Relaxed point defects in NdFeO3 (Pnma)

Each is one defect in a periodic cell, named by the atoms that it adds and removes. Nearby atoms may have rearranged, and its site needn't be the most stable one. Unless it was free, the lattice is the bulk crystal's, which may come from another functional.

One interstitial O atom (Fe12Nd12O37), relaxed in r2SCAN+U with the lattice free:
61
Lattice="5.6208 -0.0224 -5.4569 0.0197 -7.8833 -5.4685 -11.2944 15.7969 5.4658" pbc="T T T"
Fe 2.863 -7.72 -8.182
Fe 2.841 -3.946 -8.187
O 2.681 -5.861 -7.673
O 1.161 -3.547 -7.072
O 1.143 -0.367 -7.088
O 3.997 -3.59 -6.572
O -0.176 1.97 -5.958
O -0.139 -5.893 -5.927
Nd 2.453 -1.979 -5.662
Fe 0.012 -3.945 -5.456
Fe 0 0.011 -5.45
Fe 5.607 -0.02 -5.454
Nd -2.538 1.95 -5.381
O 0.099 -1.966 -4.988
O -3.96 0.343 -4.336
O 1.612 0.496 -4.34
O -3.985 3.533 -4.319
O 1.647 3.581 -4.319
O -4.026 8.248 -4.294
O -1.151 -4.3 -3.859
O -1.173 0.386 -3.876
O -1.174 3.575 -3.875
O -6.847 8.288 -3.871
O -2.639 -1.963 -3.166
O -2.752 5.888 -3.238
Nd -5.302 1.893 -2.802
Nd 0.27 1.982 -2.789
Nd -5.349 9.866 -2.825
Fe -2.774 0.001 -2.739
Fe -2.809 3.922 -2.747
Nd -5.689 5.902 -2.678
Nd -0.338 5.904 -2.675
Fe -2.819 7.852 -2.728
Nd -0.219 -1.992 -2.627
O -2.912 1.96 -2.273
O -2.947 9.79 -2.246
O 1.118 -0.249 -1.579
O -4.42 4.274 -1.577
O -4.424 7.503 -1.565
O -4.476 12.086 -1.593
O -7.258 4.345 -1.18
O -7.268 7.508 -1.189
O -1.651 -0.37 -1.125
O -1.652 4.315 -1.142
O -1.655 7.481 -1.139
O -5.774 9.807 -0.518
Nd -8.723 5.929 -0.148
Nd -2.532 2.017 0.045
Fe -5.629 3.944 -0.011
Nd -3.073 5.902 -0.021
Fe -5.636 7.87 -0.02
Fe -5.643 11.777 -0.001
Nd -8.158 9.841 0.105
O -5.445 13.775 0.44
O -5.484 5.906 0.457
O -9.635 11.434 1.139
O -6.801 8.194 1.584
O -6.766 11.235 1.565
O -7.839 13.392 1.86
O -8.965 14.085 2.452
Fe -8.392 11.689 2.737

One O vacancy (Fe16Nd16O47), relaxed in r2SCAN+U:
79
Lattice="0 0 -10.9159 5.6201 7.7858 5.458 0 -15.5715 0" pbc="T T T"
O 0.134 -9.72 -10.431
O 0.102 -1.943 -10.441
Nd 0.255 -13.696 -8.302
Nd 0.294 -5.834 -8.267
Fe 2.753 -11.669 -8.158
Fe 2.791 -7.788 -8.195
Fe 2.803 -3.885 -8.179
O 2.649 -5.843 -7.705
O 2.599 1.965 -7.688
O 1.161 -8.168 -7.065
O 1.161 -3.52 -7.061
O 1.159 -0.373 -7.07
O 3.979 -8.137 -6.615
O 3.96 -3.519 -6.561
O 3.968 -0.352 -6.588
O 3.908 4.273 -6.554
Fe 0.013 -15.552 -5.46
Fe 0.057 -11.661 -5.48
Fe 0.01 -7.782 -5.466
Fe 0.018 -3.893 -5.456
Nd 2.513 -1.935 -5.528
Fe 5.606 3.896 -5.46
Nd 2.598 -9.665 -5.432
Nd 3.098 -5.824 -5.405
Fe 5.611 -3.879 -5.446
Nd 3.099 1.953 -5.398
O 0.214 -9.727 -5.006
O 0.137 -1.93 -4.985
O 1.693 -12.004 -4.374
O 1.659 -7.404 -4.322
O 1.687 -4.24 -4.34
O 1.649 0.385 -4.329
O 4.432 -7.458 -3.887
O 4.471 -4.246 -3.835
O 4.471 0.341 -3.835
O 4.463 3.543 -3.838
O 2.949 -1.929 -3.212
O 2.944 -9.722 -3.14
Nd 0.279 -13.608 -2.795
Nd 0.314 -5.826 -2.802
Fe 2.806 -7.762 -2.699
Fe 2.822 -3.882 -2.729
Nd 5.287 -1.913 -2.663
Fe 2.794 0.015 -2.72
Fe 2.811 3.886 -2.717
Nd 5.327 5.83 -2.649
O 2.696 -5.824 -2.23
O 2.663 1.952 -2.232
O 1.151 -11.317 -1.602
O 1.153 -8.151 -1.605
O 1.151 -3.524 -1.606
O 1.15 -0.382 -1.618
O 4.011 -3.478 -1.152
O 3.982 -8.123 -1.123
O 3.967 -0.364 -1.119
O 3.963 4.251 -1.109
O 5.531 -5.805 -0.521
O 5.503 1.94 -0.497
Nd 2.512 -9.717 -0.078
Nd 2.5 -1.947 -0.074
Fe 0 -7.776 -0.007
Fe 0.004 -0.001 -0.032
Nd 3.141 -5.805 0.097
Nd 3.126 1.976 0.099
O 1.653 -7.398 1.107
O 1.639 -4.239 1.117
O 1.649 0.362 1.11
O 1.603 -12.045 1.175
O 4.456 -7.405 1.589
O 4.461 0.377 1.603
O 4.546 3.52 1.581
O 4.415 -4.264 1.667
O 2.948 -1.932 2.244
O 2.897 -9.731 2.25
Fe 2.81 0.01 2.729
Nd 5.32 -1.955 2.778
Nd 5.291 5.816 2.781
O 5.475 -5.836 4.985
O 5.462 1.956 4.976
